Relaxed surfaces of YHf3N4 (Cmmm)

Miller indices refer to the conventional cell with roughly a = 9.2 Å, b = 6.5 Å, c = 3.2 Å. A slab's termination, or an adsorbate's site, needn't be the most stable one. Unless it was free, the lattice is the bulk crystal's, which may come from another functional.

A (100) slab (9 Hf, 12 N and 3 Y atoms), relaxed in PBEsol with the first 8 atoms held:
24
Lattice="3.2284 0 0 0 6.4875 0 0 0 26.8014" pbc="T T F"
N 0 3.244 12.226
Hf 1.614 1.622 12.288
Hf 1.614 4.866 12.288
N 0 0 12.35
Hf 0 0 14.576
N 1.614 1.527 14.576
Y 0 3.244 14.576
N 1.614 4.96 14.576
N 0 0 7.624
N 0 3.244 7.696
Hf 1.614 1.63 7.855
Hf 1.614 4.857 7.855
Y 0 0 10.033
N 1.614 1.708 9.988
Hf 0 3.244 10.022
N 1.614 4.779 9.988
Hf 1.614 1.571 16.834
Hf 1.614 4.917 16.834
N 0 0 16.856
N 0 3.244 16.931
Hf 0 3.244 18.993
N 1.614 1.739 19.137
N 1.614 4.748 19.137
Y 0 0 19.17

A (021) slab (15 Hf, 20 N and 5 Y atoms), relaxed in PBEsol:
40
Lattice="6.4716 0 0 0.0011 6.4716 0 0 0 24.5863" pbc="T T F"
N 1.573 1.573 7.626
Y 3.251 3.251 7.648
N 4.923 1.583 7.722
N 1.583 4.922 7.722
N 4.925 4.924 7.707
Hf 0.018 0.018 7.839
Hf 3.259 0.011 7.878
Hf 0.011 3.259 7.878
N 6.449 6.448 9.922
Y 1.653 1.653 10.03
Hf 4.857 1.664 10.02
N 3.303 3.302 10.015
N 6.456 3.301 10.02
Hf 1.665 4.856 10.02
Hf 4.862 4.861 10.011
N 3.303 6.455 10.02
N 4.838 4.837 12.217
Y 0.031 0.031 12.293
Hf 3.267 0.031 12.293
N 4.838 1.696 12.293
Hf 0.031 3.266 12.293
Hf 3.267 3.266 12.293
N 1.696 4.837 12.293
N 1.696 1.696 12.369
N 3.232 0.078 14.567
Hf 1.672 1.672 14.575
Hf 4.869 1.677 14.566
N 0.078 3.232 14.567
N 3.231 3.231 14.571
Hf 1.677 4.869 14.566
Y 4.881 4.88 14.556
N 0.085 0.085 14.665
Hf 0.044 0.044 16.747
Hf 3.274 0.051 16.709
Hf 0.051 3.274 16.709
N 1.61 1.609 16.88
N 4.951 1.611 16.865
Y 3.283 3.282 16.939
N 1.611 4.95 16.865
N 4.961 4.96 16.96
